Relaxed structures from a DFT study of the Σ9 (110) twist grain boundary in bcc Nb

They can include metastable forms and reference structures, such as a clean host or a free molecule. Learned potentials proposed many of the starting structures, and made any amorphous part.

One form of the boundary (Nb117), relaxed in r2SCAN:
117
Lattice="7.0076 4.9551 0 -7.0076 4.9551 0 0 4.9551 30.5709" pbc="T T T"
Nb 0 0 0
Nb 2.336 1.651 0
Nb -0.785 2.747 0
Nb 4.672 3.304 0
Nb -3.89 3.855 0
Nb 1.554 4.404 0
Nb -1.554 5.506 0
Nb 3.89 6.056 0
Nb 0.785 7.164 0
Nb 0.799 2.208 2.33
Nb -2.335 3.303 2.343
Nb 3.133 3.857 2.327
Nb -5.469 4.4 2.33
Nb 0 4.955 2.328
Nb 5.469 5.511 2.33
Nb -3.133 6.053 2.327
Nb 2.335 6.608 2.343
Nb -0.799 7.702 2.33
Nb -4.675 6.605 4.618
Nb -2.332 8.261 4.618
Nb 0 9.91 4.618
Nb -0.88 2.678 4.697
Nb -3.792 3.922 4.695
Nb 1.455 4.328 4.685
Nb -1.455 5.582 4.685
Nb 3.792 5.988 4.695
Nb 0.88 7.233 4.697
Nb 1.06 2.425 7.038
Nb 3.421 4.067 7.027
Nb 5.733 5.716 7.039
Nb -3.421 5.843 7.027
Nb -1.06 7.485 7.038
Nb 1.275 9.15 7.039
Nb -1.177 4.145 7.095
Nb 1.177 5.765 7.095
Nb 3.504 7.433 7.121
Nb -3.504 7.433 9.327
Nb -1.059 2.422 9.413
Nb -3.419 4.064 9.425
Nb 1.177 4.145 9.352
Nb -5.731 5.713 9.414
Nb -1.177 5.765 9.352
Nb 3.419 5.846 9.425
Nb 1.059 7.488 9.413
Nb -1.276 9.153 9.414
Nb 0.89 2.674 11.744
Nb -3.784 5.982 11.747
Nb -0.89 7.236 11.744
Nb -3.224 8.884 11.747
Nb -1.446 4.323 11.758
Nb 1.446 5.587 11.758
Nb 4.675 6.606 11.839
Nb 2.332 8.259 11.839
Nb 0 9.91 11.84
Nb 0 4.955 14.111
Nb 3.126 6.055 14.139
Nb -2.335 6.606 14.097
Nb 6.215 7.164 14.136
Nb 0.793 7.701 14.136
Nb -4.673 8.26 14.097
Nb 3.882 8.811 14.139
Nb -1.546 9.356 14.132
Nb 1.546 10.464 14.132
Nb -1.546 4.401 16.439
Nb 1.546 5.509 16.439
Nb -3.882 6.055 16.431
Nb -0.793 7.164 16.435
Nb -6.215 7.701 16.435
Nb -3.126 8.811 16.431
Nb 4.673 6.606 16.474
Nb 2.335 8.26 16.474
Nb 0 9.91 16.46
Nb 0 4.955 18.731
Nb -2.332 6.606 18.732
Nb -4.675 8.259 18.732
Nb 3.224 5.982 18.824
Nb 0.89 7.629 18.827
Nb 3.784 8.884 18.824
Nb -1.446 9.278 18.813
Nb 1.446 10.542 18.813
Nb -0.89 12.192 18.827
Nb -3.419 9.019 21.146
Nb 3.419 10.801 21.146
Nb 1.276 5.713 21.157
Nb -1.059 7.377 21.158
Nb 3.504 7.433 21.244
Nb 1.177 9.1 21.219
Nb 5.731 9.153 21.157
Nb -1.177 10.721 21.219
Nb 1.059 12.443 21.158
Nb -3.504 7.433 23.449
Nb -1.275 5.716 23.532
Nb 1.06 7.38 23.533
Nb 3.421 9.022 23.544
Nb -5.733 9.15 23.532
Nb -1.177 9.101 23.476
Nb 1.177 10.72 23.476
Nb -3.421 10.798 23.544
Nb -1.06 12.44 23.533
Nb -0.88 7.633 25.874
Nb -3.792 8.878 25.876
Nb 1.455 9.283 25.886
Nb -1.455 10.538 25.886
Nb 3.792 10.943 25.876
Nb 0.88 12.188 25.874
Nb 0 4.955 25.953
Nb 2.332 6.605 25.953
Nb 4.675 8.261 25.953
Nb 0.799 7.163 28.241
Nb -2.335 8.258 28.228
Nb 3.133 8.812 28.244
Nb -5.469 9.355 28.241
Nb 0 9.91 28.243
Nb 5.469 10.466 28.241
Nb -3.133 11.009 28.244
Nb 2.335 11.563 28.228
Nb -0.799 12.658 28.241

One form of the boundary (Nb216), relaxed in r2SCAN:
216
Lattice="7.0076 -4.9551 -0.002 7.0076 14.8654 0.0076 2.3388 1.6267 28.231" pbc="T T T"
Nb 8.978 0.556 1.15
Nb 7.39 -3.866 1.162
Nb 4.31 -2.749 1.155
Nb 6.648 -1.099 1.156
Nb 3.507 -0.007 1.18
Nb 5.851 1.651 1.181
Nb 2.729 2.749 1.153
Nb 8.177 3.302 1.175
Nb 5.054 4.405 1.156
Nb 10.502 4.959 1.184
Nb 7.375 6.05 1.152
Nb 4.289 7.153 1.155
Nb 9.704 7.71 1.152
Nb 6.616 8.811 1.156
Nb 12.039 9.357 1.155
Nb 8.96 10.473 1.159
Nb 5.836 11.57 1.18
Nb 8.173 13.214 1.158
Nb 8.197 -1.657 3.443
Nb 8.151 8.266 3.441
Nb 5.871 -3.314 3.476
Nb 4.979 -0.632 3.522
Nb 2.048 0.607 3.524
Nb 7.305 1.02 3.534
Nb 4.396 2.275 3.518
Nb 9.622 2.674 3.528
Nb 6.727 3.933 3.53
Nb 3.505 4.951 3.458
Nb 9.047 5.589 3.536
Nb 5.836 6.611 3.458
Nb 11.372 7.24 3.516
Nb 13.686 8.873 3.499
Nb 4.945 9.288 3.521
Nb 10.481 9.919 3.476
Nb 7.296 10.956 3.521
Nb 9.677 12.599 3.498
Nb 2.485 2.576 5.847
Nb 6.851 8.987 5.847
Nb 7.232 -4.125 5.868
Nb 4.685 -2.607 5.866
Nb 2.442 -0.92 5.921
Nb 6.934 -0.889 5.865
Nb 4.684 0.842 5.923
Nb 9.246 0.778 5.897
Nb 6.999 2.489 5.946
Nb 9.35 4.119 5.943
Nb 4.772 4.201 5.88
Nb 7.104 5.828 5.894
Nb 11.664 5.77 5.922
Nb 4.569 7.361 5.881
Nb 9.415 7.499 5.862
Nb 11.666 9.214 5.873
Nb 9.118 10.73 5.865
Nb 6.902 12.48 5.921
Nb 2.025 1.045 8.246
Nb 9.355 2.492 8.223
Nb 6.998 4.107 8.222
Nb 4.673 5.778 8.204
Nb 7.328 10.508 8.245
Nb 6.672 -2.257 8.266
Nb 4.365 -0.639 8.264
Nb 7.109 0.766 8.263
Nb 4.755 2.403 8.27
Nb 2.443 4.066 8.27
Nb 11.597 4.201 8.272
Nb 9.245 5.839 8.259
Nb 11.998 7.238 8.267
Nb 6.904 7.493 8.267
Nb 9.689 8.856 8.265
Nb 12.875 9.921 8.256
Nb 10.488 11.545 8.255
Nb 8.179 13.212 8.305
Nb 8.16 -1.665 10.644
Nb 5.825 -0.025 10.637
Nb 9.065 1.016 10.61
Nb 3.478 1.637 10.635
Nb 6.728 2.661 10.613
Nb 9.63 3.934 10.605
Nb 4.398 4.321 10.606
Nb 7.292 5.576 10.596
Nb 10.534 6.619 10.636
Nb 4.952 7.226 10.601
Nb 8.199 8.26 10.642
Nb 11.319 9.357 10.591
Nb 5.874 9.915 10.636
Nb 14.381 10.478 10.59
Nb 8.981 10.991 10.583
Nb 12.043 12.112 10.595
Nb 6.642 12.667 10.598
Nb 9.713 13.757 10.602
Nb 6.631 -2.202 12.95
Nb 4.29 -0.552 12.945
Nb 1.959 1.1 12.944
Nb 10.518 1.643 12.95
Nb 5.848 4.942 12.947
Nb 12.063 7.159 12.947
Nb 9.725 8.807 12.945
Nb 12.847 9.914 12.931
Nb 7.387 10.46 12.946
Nb 10.511 11.56 12.927
Nb 8.174 13.213 12.923
Nb 7.386 0.548 12.962
Nb 5.051 2.192 12.959
Nb 8.185 3.295 12.957
Nb 2.717 3.85 12.961
Nb 11.31 4.394 12.96
Nb 8.974 6.039 12.96
Nb 6.634 7.691 12.955
Nb 8.182 -1.663 15.307
Nb 5.845 -0.009 15.303
Nb 8.968 1.09 15.284
Nb 3.508 1.637 15.299
Nb 6.631 2.743 15.285
Nb 9.721 3.86 15.275
Nb 4.293 4.392 15.283
Nb 7.381 5.511 15.27
Nb 10.508 6.608 15.284
Nb 5.046 7.157 15.27
Nb 13.639 7.701 15.269
Nb 8.171 8.256 15.273
Nb 11.305 9.358 15.271
Nb 5.838 9.908 15.28
Nb 14.397 10.45 15.286
Nb 8.969 11.002 15.268
Nb 12.065 12.103 15.285
Nb 9.724 13.753 15.28
Nb 6.643 -2.206 17.628
Nb 9.714 -1.117 17.632
Nb 4.313 -0.561 17.635
Nb 7.374 0.56 17.647
Nb 1.975 1.072 17.64
Nb 10.481 1.636 17.594
Nb 5.036 2.193 17.639
Nb 8.156 3.291 17.588
Nb 11.404 4.324 17.629
Nb 5.822 4.931 17.594
Nb 9.063 5.975 17.634
Nb 11.958 7.23 17.624
Nb 6.725 7.617 17.625
Nb 9.627 8.89 17.617
Nb 12.878 9.914 17.595
Nb 7.291 10.534 17.62
Nb 10.53 11.576 17.593
Nb 8.196 13.215 17.586
Nb 8.177 -1.661 19.925
Nb 5.867 0.006 19.975
Nb 9.028 1.042 19.985
Nb 3.481 1.629 19.975
Nb 6.667 2.694 19.965
Nb 9.452 4.058 19.963
Nb 4.358 4.313 19.963
Nb 7.11 5.712 19.971
Nb 11.682 5.773 20.026
Nb 4.759 7.35 19.958
Nb 9.358 7.444 20.008
Nb 13.913 7.485 19.96
Nb 7.001 9.058 20.007
Nb 11.6 9.148 19.96
Nb 14.33 10.505 19.984
Nb 9.247 10.784 19.967
Nb 11.99 12.189 19.966
Nb 9.683 13.808 19.964
Nb 9.454 -0.929 22.309
Nb 11.787 4.19 22.35
Nb 9.252 5.722 22.336
Nb 4.692 5.781 22.308
Nb 7.005 7.432 22.287
Nb 9.356 9.062 22.285
Nb 11.671 10.709 22.307
Nb 7.11 10.772 22.333
Nb 13.913 12.471 22.309
Nb 7.237 0.821 22.365
Nb 4.689 2.337 22.357
Nb 9.504 2.563 22.383
Nb 6.941 4.052 22.368
Nb 11.584 7.35 22.35
Nb 13.871 8.974 22.383
Nb 9.422 12.44 22.365
Nb 11.67 14.158 22.364
Nb 9.123 15.675 22.362
Nb 6.679 -1.048 24.732
Nb 9.059 0.595 24.709
Nb 11.41 2.262 24.709
Nb 2.67 2.677 24.731
Nb 4.983 4.31 24.714
Nb 7.309 5.961 24.694
Nb 9.628 7.617 24.701
Nb 6.733 8.877 24.702
Nb 11.96 9.276 24.712
Nb 9.051 10.531 24.697
Nb 14.307 10.944 24.706
Nb 11.376 12.182 24.708
Nb 5.874 1.632 24.754
Nb 8.205 3.285 24.789
Nb 10.52 4.94 24.772
Nb 12.85 6.6 24.772
Nb 8.158 13.207 24.787
Nb 10.485 14.864 24.754
Nb 5.854 6.592 27.046
Nb 10.505 9.9 27.049
Nb 12.848 11.557 27.05
Nb 8.183 -1.664 27.072
Nb 10.519 -0.019 27.05
Nb 7.396 1.077 27.071
Nb 4.317 2.193 27.075
Nb 9.739 2.74 27.074
Nb 6.651 3.841 27.078
Nb 12.066 4.397 27.075
Nb 8.98 5.5 27.078
Nb 11.301 7.146 27.074
Nb 8.179 8.249 27.055
Nb 13.627 8.801 27.077
Nb 7.378 10.995 27.08
Nb 9.708 12.65 27.074
Nb 12.046 14.3 27.075
Nb 8.966 15.417 27.068

One form of the boundary (Nb117), relaxed in r2SCAN:
117
Lattice="7.0076 4.9551 -0.0006 -7.0076 4.9551 0.0008 -0.7486 1.1068 30.5779" pbc="T T T"
Nb 0.397 1.1 1.175
Nb -2.731 2.202 1.166
Nb 2.732 2.756 1.174
Nb -0.395 3.856 1.17
Nb 5.069 4.404 1.17
Nb -3.504 4.955 1.177
Nb 1.942 5.505 1.171
Nb -1.168 6.604 1.18
Nb 1.169 8.257 1.176
Nb -1.175 1.653 3.496
Nb 1.149 3.302 3.5
Nb -1.927 4.419 3.508
Nb 3.492 4.939 3.505
Nb -5.052 5.509 3.512
Nb 0.419 6.056 3.504
Nb -2.724 7.156 3.499
Nb 2.742 7.705 3.5
Nb -0.397 8.802 3.513
Nb 0.481 1.18 5.839
Nb -2.722 2.2 5.779
Nb 2.785 2.811 5.839
Nb -0.409 3.863 5.825
Nb 1.974 5.492 5.825
Nb -1.214 6.547 5.841
Nb 1.089 8.18 5.842
Nb 5.15 4.462 5.858
Nb -3.578 4.896 5.858
Nb -1.439 1.461 8.183
Nb 0.788 3.158 8.229
Nb -6.218 4.68 8.231
Nb -1.76 4.683 8.232
Nb 3.337 4.68 8.231
Nb 0.792 6.203 8.232
Nb 3.019 7.901 8.184
Nb -3.992 6.419 8.278
Nb -1.437 7.897 8.279
Nb -1.218 2.814 10.622
Nb 1.98 3.866 10.636
Nb -3.579 4.465 10.603
Nb 5.16 4.897 10.603
Nb -0.402 5.496 10.637
Nb -5.918 6.139 10.619
Nb 2.795 6.547 10.623
Nb 0.489 8.18 10.619
Nb -2.716 7.16 10.681
Nb -0.386 0.559 12.948
Nb -5.041 3.85 12.947
Nb -2.712 2.203 12.962
Nb 0.427 3.307 12.959
Nb 3.496 4.42 12.956
Nb -1.915 4.943 12.951
Nb 1.154 6.057 12.954
Nb -4.255 6.612 12.957
Nb -1.173 7.707 12.958
Nb -1.162 2.759 15.291
Nb 1.96 3.858 15.292
Nb -3.499 4.41 15.291
Nb 5.083 4.958 15.294
Nb -0.376 5.509 15.289
Nb -5.835 6.06 15.283
Nb 2.748 6.608 15.286
Nb -2.711 7.16 15.286
Nb 0.41 8.258 15.287
Nb 0.421 3.31 17.619
Nb 3.503 4.406 17.621
Nb -1.905 4.96 17.624
Nb 1.163 6.075 17.627
Nb -4.248 6.598 17.622
Nb 4.29 7.168 17.631
Nb -1.179 7.711 17.619
Nb 1.961 8.815 17.615
Nb -0.365 10.459 17.63
Nb 1.964 3.858 19.897
Nb -0.35 5.522 19.941
Nb -2.732 7.151 19.941
Nb -1.241 2.838 19.959
Nb -3.547 4.471 19.955
Nb 5.167 4.879 19.959
Nb -5.911 6.121 19.975
Nb 2.827 6.553 19.975
Nb 0.467 8.203 19.956
Nb 0.685 3.12 22.299
Nb 3.24 4.599 22.3
Nb -1.543 4.815 22.346
Nb -4.089 6.337 22.347
Nb 1.008 6.334 22.346
Nb 5.466 6.338 22.347
Nb -1.54 7.86 22.349
Nb -3.77 3.116 22.394
Nb 0.687 9.557 22.395
Nb -1.841 2.838 24.735
Nb 0.463 4.471 24.737
Nb 2.827 6.121 24.72
Nb -5.901 6.556 24.719
Nb -3.537 8.206 24.739
Nb -1.233 9.838 24.738
Nb -2.726 5.526 24.753
Nb -0.343 7.154 24.753
Nb 1.97 8.818 24.799
Nb -0.355 2.215 27.065
Nb -3.494 3.313 27.078
Nb 1.972 3.861 27.079
Nb -1.17 4.962 27.074
Nb 4.301 5.508 27.066
Nb -4.244 6.079 27.073
Nb 1.175 6.598 27.07
Nb -1.9 7.715 27.077
Nb 0.423 9.365 27.082
Nb -1.92 2.761 29.402
Nb 0.416 4.413 29.398
Nb -2.693 5.512 29.407
Nb 2.752 6.062 29.401
Nb -5.82 6.613 29.408
Nb -0.357 7.162 29.408
Nb -3.484 8.262 29.404
Nb 1.979 8.816 29.412
Nb -1.149 9.918 29.402

The cleaved cell (Nb6), relaxed in r2SCAN:
6
Lattice="2.3359 1.6517 0 -0.7786 2.7529 0 0 0 27.0153" pbc="T T F"
Nb 0.782 2.204 7.762
Nb 0.003 0.002 10.009
Nb 0.782 2.204 12.342
Nb 0.003 0.002 14.673
Nb 0.782 2.204 17.007
Nb 0.003 0.002 19.254
